Relaxed structures from a DFT study of these cases:
- the H-N pair (interstitial H and interstitial N) in Mo (Im-3m); 108-site supercell
- interstitial H in Mo (Im-3m); 108-site supercell
- interstitial N in Mo (Im-3m); 108-site supercell

They can include metastable forms, forms that only their symmetry keeps from distorting, and reference structures, such as a clean host or a free molecule. Many lattices were held, and may come from another functional. Learned potentials proposed many of the starting structures, and made any amorphous part.

A supercell with H in place of Mo (1 H and 107 Mo atoms), relaxed in r2SCAN:
108
Lattice="0 -9.4647 -9.4647 9.4647 -9.4647 0 -9.4647 -9.4647 0" pbc="T T T"
Mo -3.144 -25.228 -9.454
Mo -0.011 -25.228 -9.454
Mo -3.144 -22.095 -9.454
Mo -0.011 -22.095 -9.454
Mo -6.31 -18.929 -9.461
Mo 3.155 -18.929 -9.461
H -1.577 -23.662 -7.887
Mo 1.546 -23.662 -7.887
Mo -4.727 -20.512 -7.887
Mo -1.577 -20.539 -7.887
Mo 1.572 -20.512 -7.887
Mo 4.73 -20.505 -7.887
Mo -4.734 -17.354 -7.887
Mo -1.577 -17.363 -7.887
Mo 1.58 -17.354 -7.887
Mo -7.892 -17.347 -7.887
Mo 4.738 -17.347 -7.887
Mo 7.887 -17.32 -7.887
Mo -4.744 -14.197 -7.887
Mo -1.577 -14.197 -7.887
Mo 1.589 -14.197 -7.887
Mo 4.764 -14.197 -7.887
Mo -1.577 -11.031 -7.887
Mo 1.58 -11.04 -7.887
Mo -0.011 -25.228 -6.321
Mo -3.144 -22.095 -6.321
Mo -0.011 -22.095 -6.321
Mo 3.153 -22.085 -6.31
Mo -6.31 -18.929 -6.314
Mo -3.155 -18.931 -6.31
Mo 0 -18.931 -6.31
Mo 3.155 -18.929 -6.314
Mo 6.31 -18.927 -6.31
Mo -6.312 -15.774 -6.31
Mo -3.157 -15.776 -6.308
Mo 0.002 -15.776 -6.308
Mo 3.157 -15.774 -6.31
Mo 6.321 -15.764 -6.321
Mo -3.157 -12.618 -6.308
Mo 0.002 -12.618 -6.308
Mo 3.157 -12.62 -6.31
Mo 0 -9.463 -6.31
Mo 7.887 -14.197 -4.764
Mo -1.577 -20.512 -4.738
Mo 1.564 -20.521 -4.746
Mo -4.74 -17.36 -4.725
Mo -1.577 -17.354 -4.73
Mo 1.585 -17.36 -4.725
Mo 4.746 -17.338 -4.746
Mo -7.892 -14.197 -4.738
Mo -4.734 -14.197 -4.73
Mo -1.577 -14.197 -4.721
Mo 1.58 -14.197 -4.73
Mo 4.738 -14.197 -4.738
Mo 4.746 -11.056 -4.746
Mo -4.74 -11.034 -4.725
Mo -1.577 -11.04 -4.73
Mo 1.585 -11.034 -4.725
Mo -1.577 -7.882 -4.738
Mo 1.564 -7.873 -4.746
Mo -3.151 -18.929 -3.155
Mo -0.004 -18.929 -3.155
Mo -6.31 -15.77 -3.155
Mo -3.155 -15.774 -3.153
Mo 0 -15.774 -3.153
Mo 3.155 -15.77 -3.155
Mo 6.31 -15.774 -3.157
Mo -6.31 -12.624 -3.155
Mo -3.155 -12.62 -3.153
Mo 0 -12.62 -3.153
Mo 3.155 -12.624 -3.155
Mo 6.31 -12.62 -3.157
Mo 9.464 -12.62 -3.157
Mo -6.31 -9.465 -3.155
Mo -3.151 -9.465 -3.155
Mo -0.004 -9.465 -3.155
Mo 3.155 -9.465 -3.155
Mo 0 -6.309 -3.157
Mo -1.577 -17.347 -1.572
Mo 1.564 -17.338 -1.564
Mo -4.727 -14.197 -1.572
Mo 1.572 -14.197 -1.572
Mo 4.73 -14.197 -1.58
Mo -4.719 -11.056 -1.564
Mo 1.564 -11.056 -1.564
Mo -7.88 -11.034 -1.585
Mo -1.577 -11.047 -1.572
Mo 4.725 -11.034 -1.585
Mo 7.887 -11.04 -1.58
Mo -4.74 -7.895 -1.585
Mo -1.577 -7.889 -1.58
Mo 1.585 -7.895 -1.585
Mo 4.746 -7.873 -1.564
Mo -1.577 -4.732 -1.589
Mo 1.58 -4.732 -1.58
Mo -1.577 -14.197 -1.546
Mo 3.153 -15.774 0
Mo 3.153 -12.62 0
Mo 6.308 -12.618 -0.002
Mo -3.155 -9.467 0
Mo 0 -9.467 0
Mo 6.31 -9.463 0
Mo 9.464 -9.463 0
Mo -3.157 -6.312 -0.002
Mo 0.002 -6.312 -0.002
Mo 3.157 -6.309 0
Mo 0.002 -3.153 -0.002
Mo 3.157 -3.155 0

A supercell with interstitial H (1 H and 108 Mo atoms), relaxed in r2SCAN:
109
Lattice="0 -9.4647 -9.4647 9.4647 -9.4647 0 -9.4647 -9.4647 0" pbc="T T T"
Mo -3.156 -22.085 -9.463
Mo 0.001 -22.085 -9.463
Mo -6.311 -18.93 -9.463
Mo -3.156 -18.931 -9.455
Mo 0.001 -18.931 -9.455
Mo 3.156 -18.93 -9.463
Mo -6.311 -15.773 -9.463
Mo -3.156 -15.773 -9.455
Mo 0.001 -15.773 -9.455
Mo 3.156 -15.773 -9.463
Mo -3.156 -12.619 -9.463
Mo 0.001 -12.619 -9.463
Mo 7.887 -17.352 -8.061
Mo -1.577 -23.664 -7.895
Mo 1.574 -23.665 -7.886
Mo -4.735 -20.51 -7.885
Mo -1.577 -20.509 -7.884
Mo 1.58 -20.51 -7.885
Mo 4.736 -20.503 -7.886
Mo -7.889 -17.352 -7.895
Mo -4.734 -17.352 -7.884
Mo -1.577 -17.352 -7.876
Mo 1.579 -17.352 -7.884
Mo 4.734 -17.352 -7.895
Mo -4.735 -14.194 -7.885
Mo -1.577 -14.195 -7.884
Mo 1.58 -14.194 -7.885
Mo 4.736 -14.201 -7.886
Mo -1.577 -11.04 -7.895
Mo 1.574 -11.039 -7.886
Mo -0.001 -22.089 -6.31
Mo -3.157 -18.931 -6.31
Mo 0.002 -18.931 -6.31
Mo 3.16 -18.928 -6.31
Mo -6.315 -15.776 -6.31
Mo -3.157 -15.772 -6.31
Mo 0.002 -15.772 -6.31
Mo 3.16 -15.776 -6.31
Mo 6.309 -15.774 -6.31
Mo -6.31 -12.62 -6.31
Mo -3.153 -12.615 -6.31
Mo -0.001 -12.615 -6.31
Mo 3.155 -12.62 -6.31
Mo 6.311 -12.625 -6.31
Mo -3.155 -9.465 -6.31
Mo 0 -9.465 -6.31
Mo 3.15 -9.463 -6.31
H -1.577 -7.887 -6.31
Mo 0 -6.309 -6.31
Mo -1.577 -20.509 -4.735
Mo 1.58 -20.51 -4.735
Mo -4.734 -17.352 -4.735
Mo -1.577 -17.352 -4.744
Mo 1.579 -17.352 -4.735
Mo 4.734 -17.352 -4.725
Mo -7.891 -14.201 -4.733
Mo -4.735 -14.194 -4.735
Mo -1.577 -14.195 -4.735
Mo 1.58 -14.194 -4.735
Mo 4.736 -14.201 -4.733
Mo 7.887 -14.199 -4.725
Mo -4.729 -11.039 -4.733
Mo -1.577 -11.04 -4.725
Mo 1.574 -11.039 -4.733
Mo 4.729 -11.045 -4.735
Mo 1.576 -7.887 -4.725
Mo -1.577 -7.887 -4.558
Mo -3.156 -18.931 -3.165
Mo 0.001 -18.931 -3.165
Mo -6.311 -15.773 -3.157
Mo -3.156 -15.773 -3.165
Mo 0.001 -15.773 -3.165
Mo 3.156 -15.773 -3.157
Mo -9.464 -12.62 -3.157
Mo -6.31 -12.62 -3.155
Mo -3.156 -12.619 -3.157
Mo 0.001 -12.619 -3.157
Mo 3.155 -12.62 -3.155
Mo 6.309 -12.62 -3.157
Mo -6.309 -9.466 -3.157
Mo 3.154 -9.466 -3.157
Mo -3.163 -9.473 -3.131
Mo 0.008 -9.473 -3.131
Mo -3.163 -6.302 -3.131
Mo 0.008 -6.302 -3.131
Mo -1.577 -17.352 -1.623
Mo 1.58 -17.352 -1.586
Mo -4.735 -14.195 -1.581
Mo -1.577 -14.194 -1.586
Mo 1.58 -14.195 -1.581
Mo 4.73 -14.195 -1.574
Mo -7.885 -11.045 -1.581
Mo -4.735 -11.045 -1.574
Mo -1.577 -11.045 -1.568
Mo 1.58 -11.045 -1.574
Mo 4.73 -11.045 -1.581
Mo 7.887 -11.045 -1.586
Mo -4.735 -7.887 -1.568
Mo 1.58 -7.887 -1.568
Mo 4.73 -7.887 -1.586
Mo -1.577 -4.73 -1.568
Mo 1.58 -4.73 -1.574
Mo -1.577 -7.887 -1.532
Mo 0.008 -18.938 -0.024
Mo -3.163 -15.766 -0.024
Mo 0.008 -15.766 -0.024
Mo 3.155 -12.62 0
Mo 6.302 -9.473 -0.024
Mo 3.155 -3.155 0

A supercell with interstitial H and interstitial N (1 H, 108 Mo and 1 N atoms), relaxed in r2SCAN:
110
Lattice="0 -9.4647 -9.4647 9.4647 -9.4647 0 -9.4647 -9.4647 0" pbc="T T T"
Mo -0.021 -18.934 -9.463
Mo 6.304 -18.904 -9.461
Mo -0.021 -15.77 -9.463
Mo 6.304 -15.8 -9.461
N 6.294 -17.352 -8.058
Mo -1.553 -23.658 -7.892
Mo 1.599 -23.657 -7.888
Mo -4.725 -20.515 -7.89
Mo -1.587 -20.515 -7.888
Mo 1.554 -20.516 -7.887
Mo 4.704 -20.516 -7.891
Mo -7.768 -17.352 -7.884
Mo -4.701 -17.352 -7.887
Mo -1.609 -17.352 -7.88
Mo 1.456 -17.352 -7.883
Mo 4.373 -17.352 -7.862
Mo 8.242 -17.352 -7.927
Mo -4.725 -14.189 -7.89
Mo -1.587 -14.189 -7.888
Mo 1.554 -14.188 -7.887
Mo 4.704 -14.188 -7.891
Mo -1.553 -11.045 -7.892
Mo 1.599 -11.047 -7.888
Mo -0.005 -22.083 -6.308
Mo 3.093 -18.951 -6.285
Mo -6.284 -18.933 -6.305
Mo -3.155 -18.936 -6.305
Mo -0.028 -18.935 -6.304
Mo 6.273 -18.944 -6.345
H 7.373 -17.352 -6.264
Mo -6.284 -15.771 -6.305
Mo -3.155 -15.768 -6.305
Mo -0.028 -15.769 -6.304
Mo 3.093 -15.753 -6.285
Mo 6.273 -15.759 -6.345
Mo -9.399 -15.747 -6.291
Mo -6.31 -12.623 -6.308
Mo -3.156 -12.608 -6.316
Mo -0.005 -12.621 -6.308
Mo 3.155 -12.616 -6.308
Mo 6.309 -12.631 -6.316
Mo 0.066 -9.493 -6.291
Mo -1.583 -20.515 -4.729
Mo 1.568 -20.517 -4.724
Mo -4.722 -17.352 -4.726
Mo -1.586 -17.352 -4.726
Mo 1.555 -17.352 -4.725
Mo 4.703 -17.352 -4.721
Mo -7.878 -14.191 -4.725
Mo -4.727 -14.19 -4.73
Mo -1.583 -14.189 -4.729
Mo 1.568 -14.186 -4.724
Mo 4.739 -14.201 -4.742
Mo 7.881 -14.206 -4.738
Mo -4.725 -11.038 -4.742
Mo -1.584 -11.033 -4.738
Mo 1.586 -11.048 -4.725
Mo 4.738 -11.049 -4.73
Mo 1.606 -7.887 -4.721
Mo -1.521 -7.887 -4.62
Mo -0.002 -18.934 -3.161
Mo -6.306 -15.77 -3.157
Mo -0.002 -15.77 -3.161
Mo 3.154 -15.769 -3.152
Mo 6.308 -15.774 -3.162
Mo -9.461 -12.618 -3.156
Mo -6.312 -12.619 -3.157
Mo -3.155 -12.618 -3.158
Mo 0.004 -12.621 -3.156
Mo 3.152 -12.62 -3.157
Mo 6.31 -12.621 -3.158
Mo -6.31 -9.47 -3.152
Mo -3.157 -9.465 -3.162
Mo 3.159 -9.469 -3.157
Mo -3.154 -15.774 -3.144
Mo 0.012 -9.476 -3.136
Mo 6.311 -9.465 -3.144
Mo 0.012 -6.299 -3.136
Mo -1.542 -17.352 -1.597
Mo 1.604 -17.352 -1.585
Mo -4.73 -14.195 -1.581
Mo -1.578 -14.196 -1.582
Mo 1.59 -14.187 -1.586
Mo 4.738 -14.192 -1.585
Mo -7.875 -11.052 -1.586
Mo 1.573 -11.053 -1.583
Mo -4.726 -11.048 -1.585
Mo -1.582 -11.048 -1.581
Mo 4.735 -11.044 -1.581
Mo 7.887 -11.044 -1.582
Mo -4.722 -7.887 -1.579
Mo -1.584 -7.887 -1.558
Mo 1.558 -7.887 -1.576
Mo 4.7 -7.887 -1.594
Mo -1.582 -4.727 -1.581
Mo 1.573 -4.721 -1.583
Mo 0.049 -15.749 -0.028
Mo -6.31 -12.616 -0.007
Mo -3.155 -12.636 -0.001
Mo -0.001 -12.617 -0.004
Mo 3.154 -12.623 -0.007
Mo 6.31 -12.603 -0.001
Mo -9.415 -9.49 -0.028
Mo -6.285 -9.469 -0.004
Mo -3.154 -9.471 -0.003
Mo 3.111 -9.485 -0.016
Mo -6.285 -6.306 -0.004
Mo -3.154 -6.304 -0.003
Mo 3.111 -6.289 -0.016
Mo -0.001 -3.158 -0.004

A supercell with interstitial H and interstitial N (1 H, 108 Mo and 1 N atoms), relaxed in r2SCAN:
110
Lattice="0 -9.4647 -9.4647 9.4647 -9.4647 0 -9.4647 -9.4647 0" pbc="T T T"
Mo -3.152 -22.081 -9.463
Mo -0.001 -18.934 -9.46
Mo -0.001 -15.77 -9.46
Mo -3.152 -12.623 -9.463
Mo -6.312 -18.934 -9.44
Mo -3.149 -18.934 -9.437
Mo -6.312 -15.77 -9.44
Mo -3.149 -15.77 -9.437
Mo 4.733 -17.352 -8.248
Mo 7.924 -17.352 -7.996
Mo -1.582 -23.665 -7.885
Mo 1.57 -23.657 -7.882
Mo -4.734 -20.514 -7.877
Mo -1.573 -20.513 -7.88
Mo 1.579 -20.505 -7.882
Mo 4.726 -20.518 -7.917
Mo -7.889 -17.352 -7.879
Mo -4.73 -17.352 -7.854
Mo -1.568 -17.352 -7.874
Mo 1.573 -17.352 -7.914
Mo -4.734 -14.19 -7.877
Mo -1.573 -14.191 -7.88
Mo 1.579 -14.199 -7.882
Mo 4.726 -14.186 -7.917
Mo -1.582 -11.039 -7.885
Mo 1.57 -11.047 -7.882
Mo -0.004 -22.082 -6.31
Mo 3.154 -22.069 -6.31
Mo 6.237 -18.963 -6.31
Mo -3.149 -18.935 -6.31
Mo 0.016 -18.928 -6.31
Mo 3.175 -18.899 -6.31
N 4.691 -17.352 -6.31
H 7.194 -17.352 -6.31
Mo -6.318 -15.769 -6.31
Mo -3.149 -15.769 -6.31
Mo 0.016 -15.776 -6.31
Mo 3.175 -15.805 -6.31
Mo 9.456 -15.768 -6.31
Mo 6.237 -15.741 -6.31
Mo -3.161 -12.609 -6.31
Mo -0.004 -12.622 -6.31
Mo 3.154 -12.635 -6.31
Mo 6.304 -12.63 -6.31
Mo -0.009 -9.471 -6.31
Mo 3.147 -9.47 -6.31
Mo -4.73 -17.352 -4.765
Mo -1.573 -20.513 -4.739
Mo 1.579 -20.505 -4.737
Mo -1.568 -17.352 -4.746
Mo 1.573 -17.352 -4.705
Mo -7.894 -14.192 -4.738
Mo -4.734 -14.19 -4.742
Mo -1.573 -14.191 -4.739
Mo 1.579 -14.199 -4.737
Mo 4.726 -14.186 -4.702
Mo 7.883 -14.2 -4.735
Mo -4.739 -11.053 -4.702
Mo -1.582 -11.039 -4.735
Mo 1.57 -11.047 -4.738
Mo 4.73 -11.049 -4.742
Mo 1.576 -7.887 -4.74
Mo -1.541 -7.887 -4.624
Mo 4.733 -17.352 -4.371
Mo -3.149 -18.934 -3.183
Mo -0.001 -18.934 -3.16
Mo -6.312 -15.77 -3.18
Mo -3.149 -15.77 -3.183
Mo -0.001 -15.77 -3.16
Mo -6.316 -12.624 -3.154
Mo -3.152 -12.623 -3.157
Mo 0 -12.62 -3.153
Mo 3.149 -12.616 -3.154
Mo 6.313 -12.616 -3.157
Mo 3.152 -9.469 -3.18
Mo 0 -3.154 -3.153
Mo 3.135 -15.752 -3.105
Mo -6.329 -9.487 -3.105
Mo -3.135 -9.489 -3.098
Mo 0.011 -9.474 -3.144
Mo -3.135 -6.286 -3.098
Mo 0.011 -6.301 -3.144
Mo 4.736 -7.887 -1.701
Mo -1.567 -17.352 -1.616
Mo 1.575 -17.352 -1.557
Mo -4.732 -14.189 -1.602
Mo -1.568 -14.189 -1.589
Mo 1.572 -14.187 -1.57
Mo 4.733 -14.189 -1.553
Mo -7.893 -11.052 -1.57
Mo -1.568 -11.051 -1.566
Mo 1.572 -11.052 -1.584
Mo 7.897 -11.051 -1.589
Mo -4.732 -11.05 -1.553
Mo 4.733 -11.05 -1.602
Mo 1.575 -7.887 -1.598
Mo -1.568 -4.724 -1.566
Mo 1.572 -4.722 -1.584
Mo -4.729 -7.887 -1.454
Mo -1.567 -7.887 -1.538
Mo -3.135 -15.751 -0.057
Mo 6.329 -9.489 -0.057
Mo 0.011 -15.766 -0.011
Mo 0 -12.619 -0.002
Mo 3.149 -12.624 -0.001
Mo -9.453 -9.474 -0.011
Mo 3.135 -9.487 -0.049
Mo 3.135 -6.288 -0.049
Mo 0 -3.155 -0.002
Mo 3.149 -3.151 -0.001

A supercell with interstitial H and interstitial N (1 H, 108 Mo and 1 N atoms), relaxed in r2SCAN:
110
Lattice="0 -9.4647 -9.4647 9.4647 -9.4647 0 -9.4647 -9.4647 0" pbc="T T T"
Mo 3.16 -22.08 -9.46
Mo 6.304 -22.083 -9.461
Mo 3.162 -15.779 -9.459
Mo 7.96 -17.343 -7.985
Mo -1.578 -23.657 -7.897
Mo 1.578 -23.664 -7.891
Mo -4.734 -20.51 -7.895
Mo -1.604 -20.51 -7.891
Mo 1.524 -20.529 -7.907
Mo 4.728 -20.474 -7.858
Mo 4.722 -17.384 -7.863
Mo -7.859 -17.348 -7.893
Mo -4.732 -17.343 -7.894
Mo -1.604 -17.348 -7.888
Mo 1.526 -17.331 -7.907
Mo -4.734 -14.178 -7.884
Mo -1.58 -14.202 -7.891
Mo 1.577 -14.195 -7.891
Mo 4.722 -14.201 -7.89
Mo -1.522 -11.074 -7.914
Mo 1.603 -11.047 -7.894
Mo -0.027 -22.087 -6.31
Mo 3.128 -22.088 -6.31
Mo -6.278 -18.926 -6.31
Mo -3.188 -18.926 -6.31
Mo -0.123 -18.929 -6.31
Mo 2.792 -18.931 -6.31
N 4.73 -18.921 -6.31
H 7.256 -17.246 -6.31
Mo -9.436 -15.757 -6.31
Mo -6.303 -15.766 -6.31
Mo -3.166 -15.766 -6.31
Mo -0.026 -15.769 -6.31
Mo 3.122 -15.768 -6.31
Mo 6.29 -15.694 -6.31
Mo -3.13 -12.626 -6.31
Mo 0.024 -12.631 -6.31
Mo 3.161 -12.623 -6.31
Mo 6.296 -12.614 -6.31
Mo -2.799 -9.532 -6.31
Mo 0.129 -9.475 -6.31
Mo 4.722 -17.384 -4.757
Mo -4.737 -11.009 -4.761
Mo -1.604 -20.51 -4.729
Mo 1.524 -20.529 -4.713
Mo -4.732 -17.343 -4.726
Mo -1.604 -17.348 -4.731
Mo 1.526 -17.331 -4.713
Mo -7.886 -14.199 -4.728
Mo -4.734 -14.178 -4.736
Mo -1.58 -14.202 -4.728
Mo 1.577 -14.195 -4.729
Mo 4.722 -14.201 -4.729
Mo 7.887 -14.192 -4.722
Mo -1.522 -11.074 -4.705
Mo 1.603 -11.047 -4.726
Mo 4.731 -11.045 -4.725
Mo 1.606 -7.883 -4.727
Mo -1.505 -7.879 -4.635
Mo -0.022 -18.93 -3.151
Mo 3.13 -18.931 -3.153
Mo -3.161 -15.768 -3.15
Mo 3.162 -15.779 -3.161
Mo 6.304 -15.776 -3.155
Mo -6.305 -12.615 -3.159
Mo -3.161 -12.618 -3.159
Mo -6.302 -15.769 -3.149
Mo -0.007 -15.767 -3.149
Mo 0.012 -12.632 -3.144
Mo 3.16 -12.624 -3.146
Mo 6.304 -12.623 -3.148
Mo -3.129 -9.471 -3.145
Mo 0.034 -9.471 -3.135
Mo 3.167 -9.464 -3.145
Mo 6.301 -9.464 -3.148
Mo 0.017 -6.298 -3.136
Mo -0.007 -3.163 -3.147
Mo -1.577 -17.348 -1.593
Mo 1.582 -17.348 -1.579
Mo -4.733 -14.196 -1.579
Mo -1.576 -14.197 -1.581
Mo 1.577 -14.196 -1.578
Mo 4.731 -14.196 -1.576
Mo -7.883 -11.049 -1.577
Mo -4.732 -11.039 -1.597
Mo -1.578 -11.047 -1.572
Mo 1.582 -11.049 -1.577
Mo 4.733 -11.039 -1.558
Mo 7.886 -11.047 -1.583
Mo -4.731 -7.889 -1.592
Mo -1.577 -7.884 -1.562
Mo 1.582 -7.883 -1.576
Mo 4.733 -7.889 -1.563
Mo -1.576 -4.732 -1.574
Mo 1.577 -4.731 -1.577
Mo 0.017 -15.763 -0.019
Mo 3.162 -15.769 -0.006
Mo -6.304 -12.624 -0.009
Mo -3.161 -12.623 -0.006
Mo -0.007 -12.628 -0.008
Mo -9.431 -9.471 -0.019
Mo -6.298 -9.464 -0.01
Mo -3.163 -9.464 -0.007
Mo -0.022 -9.466 -0.003
Mo 3.13 -9.466 -0.002
Mo 6.336 -9.471 -0.01
Mo -3.161 -6.304 -0.004
Mo -0.007 -6.303 -0.006
Mo 6.304 -6.311 0
Mo 0.012 -3.167 -0.011

A supercell with interstitial H and interstitial N (1 H, 108 Mo and 1 N atoms), relaxed in r2SCAN:
110
Lattice="0 -9.4647 -9.4647 9.4647 -9.4647 0 -9.4647 -9.4647 0" pbc="T T T"
Mo 0.002 -22.08 -9.462
Mo -3.15 -18.927 -9.462
Mo 3.151 -18.932 -9.462
Mo -0.001 -15.779 -9.461
Mo 3.149 -22.08 -9.438
Mo -6.313 -15.78 -9.439
Mo -3.149 -15.78 -9.438
Mo -3.15 -12.617 -9.439
Mo 4.723 -14.189 -8.254
Mo -1.573 -23.659 -7.918
Mo 1.569 -23.662 -7.878
Mo -4.735 -20.502 -7.914
Mo -1.583 -20.51 -7.883
Mo 1.57 -20.5 -7.88
Mo 4.726 -20.506 -7.881
Mo -7.886 -17.359 -7.882
Mo -4.73 -17.361 -7.877
Mo -1.571 -17.358 -7.879
Mo 4.722 -17.357 -7.924
Mo 7.915 -17.35 -7.944
Mo 1.582 -17.346 -7.881
Mo -4.733 -14.199 -7.854
Mo -1.569 -14.198 -7.877
Mo 1.573 -14.195 -7.913
Mo -1.569 -11.04 -7.884
Mo 1.583 -11.047 -7.882
Mo -0.008 -25.223 -6.31
Mo -0.021 -22.083 -6.31
Mo 3.145 -22.079 -6.31
Mo -3.158 -18.947 -6.31
Mo -0.003 -18.928 -6.31
Mo 3.15 -18.912 -6.31
H 7.085 -17.277 -6.31
Mo -6.317 -15.782 -6.31
Mo -3.147 -15.784 -6.31
Mo 0.016 -15.772 -6.31
Mo 3.179 -15.743 -6.31
Mo 6.231 -15.669 -6.31
N 4.728 -14.181 -6.31
Mo -3.15 -12.622 -6.31
Mo 0.016 -12.626 -6.31
Mo 3.184 -12.648 -6.31
Mo 6.278 -12.641 -6.31
Mo -3.189 -9.505 -6.31
Mo 0.013 -9.476 -6.31
Mo 3.159 -9.482 -6.31
Mo -4.733 -14.199 -4.765
Mo -1.583 -20.51 -4.737
Mo 1.57 -20.5 -4.739
Mo -4.73 -17.361 -4.743
Mo -1.571 -17.358 -4.741
Mo 4.722 -17.357 -4.695
Mo 1.582 -17.346 -4.738
Mo -7.896 -14.197 -4.741
Mo -1.569 -14.198 -4.743
Mo 1.573 -14.195 -4.706
Mo 7.892 -14.194 -4.702
Mo -4.738 -11.042 -4.739
Mo -1.569 -11.04 -4.735
Mo 1.583 -11.047 -4.737
Mo 4.73 -11.037 -4.705
Mo -1.55 -7.886 -4.675
Mo 1.578 -7.894 -4.738
Mo 4.723 -14.189 -4.365
Mo 0.002 -22.08 -3.157
Mo -3.15 -18.927 -3.158
Mo 0.001 -18.929 -3.156
Mo 3.151 -18.932 -3.157
Mo -6.313 -15.78 -3.181
Mo -3.149 -15.78 -3.182
Mo -0.001 -15.779 -3.158
Mo -6.316 -12.615 -3.181
Mo -3.15 -12.617 -3.181
Mo -0.002 -12.617 -3.155
Mo -3.151 -9.471 -3.151
Mo 3.153 -9.462 -3.156
Mo 3.135 -15.794 -3.102
Mo 3.131 -12.596 -3.098
Mo 6.33 -12.599 -3.103
Mo 0.008 -9.47 -3.142
Mo -3.136 -6.326 -3.101
Mo 0.009 -6.31 -3.148
Mo -4.732 -14.197 -1.701
Mo -1.566 -17.361 -1.595
Mo 1.572 -17.36 -1.572
Mo -1.57 -14.198 -1.603
Mo 1.573 -14.195 -1.553
Mo -7.893 -11.036 -1.588
Mo -4.732 -11.036 -1.602
Mo -1.569 -11.035 -1.583
Mo 1.571 -11.036 -1.567
Mo 4.732 -11.036 -1.553
Mo 7.896 -11.035 -1.572
Mo -1.566 -7.896 -1.56
Mo 1.572 -7.896 -1.583
Mo 4.735 -7.894 -1.605
Mo -1.57 -4.733 -1.552
Mo 1.573 -4.731 -1.602
Mo 4.733 -14.197 -1.453
Mo -4.729 -7.894 -1.55
Mo -3.136 -15.791 -0.054
Mo -6.334 -12.596 -0.057
Mo -3.135 -12.599 -0.052
Mo 3.135 -6.329 -0.053
Mo 0.009 -15.775 -0.007
Mo -9.456 -9.47 -0.012
Mo -6.312 -9.462 0.001
Mo 0.001 -9.465 0.001
Mo 6.313 -9.471 -0.004
Mo -0.002 -3.152 0

A supercell with interstitial H and interstitial N (1 H, 108 Mo and 1 N atoms), relaxed in r2SCAN:
110
Lattice="0 -9.4647 -9.4647 9.4647 -9.4647 0 -9.4647 -9.4647 0" pbc="T T T"
Mo -3.154 -15.757 -9.461
Mo 6.308 -18.967 -9.432
Mo -3.158 -12.594 -9.433
Mo -1.586 -23.667 -7.89
Mo 1.553 -23.669 -7.888
Mo -4.699 -20.504 -7.887
Mo -1.611 -20.505 -7.887
Mo 1.453 -20.507 -7.887
Mo 4.363 -20.514 -7.896
Mo -7.855 -17.345 -7.887
Mo -4.72 -17.343 -7.886
Mo -1.587 -17.343 -7.886
Mo 1.553 -17.345 -7.886
Mo 4.694 -17.347 -7.897
Mo 7.951 -17.346 -7.946
Mo -4.76 -14.203 -7.888
Mo -1.55 -14.202 -7.888
Mo 1.601 -14.203 -7.887
Mo 4.736 -14.196 -7.89
N -3.157 -11.059 -7.885
Mo -1.213 -11.041 -7.895
Mo 1.701 -11.042 -7.89
Mo -0.028 -22.085 -6.305
Mo 3.101 -22.107 -6.29
Mo -6.284 -18.924 -6.305
Mo -3.155 -18.92 -6.302
Mo -0.028 -18.924 -6.305
Mo 3.098 -18.91 -6.29
H 7.073 -17.416 -6.317
Mo -9.455 -15.761 -6.305
Mo -6.307 -15.778 -6.306
Mo -3.155 -15.757 -6.313
Mo -0.004 -15.776 -6.306
Mo 3.148 -15.771 -6.306
Mo 6.278 -15.733 -6.312
Mo -3.156 -12.598 -6.344
Mo 0.049 -12.642 -6.291
Mo 3.179 -12.621 -6.305
Mo 6.308 -12.617 -6.302
Mo -3.199 -9.581 -6.343
Mo 0.062 -9.455 -6.289
Mo -1.588 -20.505 -4.723
Mo 1.552 -20.507 -4.726
Mo 4.724 -17.352 -4.724
Mo -4.723 -17.346 -4.727
Mo -1.583 -17.346 -4.728
Mo 1.568 -17.344 -4.725
Mo -7.895 -14.205 -4.723
Mo -4.729 -14.194 -4.736
Mo -1.583 -14.194 -4.737
Mo 1.584 -14.204 -4.725
Mo 4.732 -14.194 -4.722
Mo 7.882 -14.199 -4.722
Mo -4.768 -11.051 -4.723
Mo -1.548 -11.047 -4.725
Mo 1.601 -11.041 -4.725
Mo 4.742 -11.04 -4.723
Mo -1.549 -7.889 -4.678
Mo 1.594 -7.879 -4.723
Mo -0.001 -18.925 -3.158
Mo -3.154 -15.775 -3.157
Mo 0.003 -15.775 -3.157
Mo 3.152 -15.773 -3.156
Mo -6.31 -12.625 -3.151
Mo -3.155 -12.619 -3.173
Mo -0.002 -12.624 -3.153
Mo 3.154 -12.623 -3.156
Mo -6.31 -9.462 -3.153
Mo -3.157 -9.472 -3.173
Mo 3.159 -9.461 -3.156
Mo -3.156 -6.306 -3.15
Mo 3.155 -6.311 -3.155
Mo -0.001 -3.157 -3.156
Mo 6.309 -12.615 -3.137
Mo 0.006 -9.464 -3.144
Mo 6.311 -9.467 -3.135
Mo 0.011 -6.305 -3.147
Mo -1.581 -17.356 -1.581
Mo 1.589 -17.343 -1.587
Mo -4.726 -14.203 -1.584
Mo -1.584 -14.204 -1.585
Mo 1.571 -14.203 -1.587
Mo 4.738 -14.192 -1.573
Mo -7.861 -11.043 -1.585
Mo -4.723 -11.043 -1.585
Mo -1.587 -11.042 -1.585
Mo 1.555 -11.044 -1.584
Mo 4.706 -11.043 -1.58
Mo 7.914 -11.042 -1.58
Mo -4.723 -7.881 -1.58
Mo -1.581 -7.881 -1.575
Mo 1.572 -7.879 -1.583
Mo 4.74 -7.893 -1.575
Mo -1.582 -4.727 -1.57
Mo 1.589 -4.738 -1.585
Mo 0.006 -15.768 -0.014
Mo -6.285 -12.623 -0.006
Mo -3.155 -12.625 -0.008
Mo -0.027 -12.624 -0.005
Mo 3.098 -12.643 -0.024
Mo -6.281 -9.459 -0.005
Mo -3.154 -9.457 -0.007
Mo -0.025 -9.459 -0.003
Mo -9.405 -9.447 -0.028
Mo 3.101 -9.445 -0.02
Mo -6.307 -6.312 -0.005
Mo 0 -6.312 -0.002
Mo 3.156 -6.306 -0.003
Mo 6.309 -6.326 -0.001
Mo 0.054 -3.176 -0.022
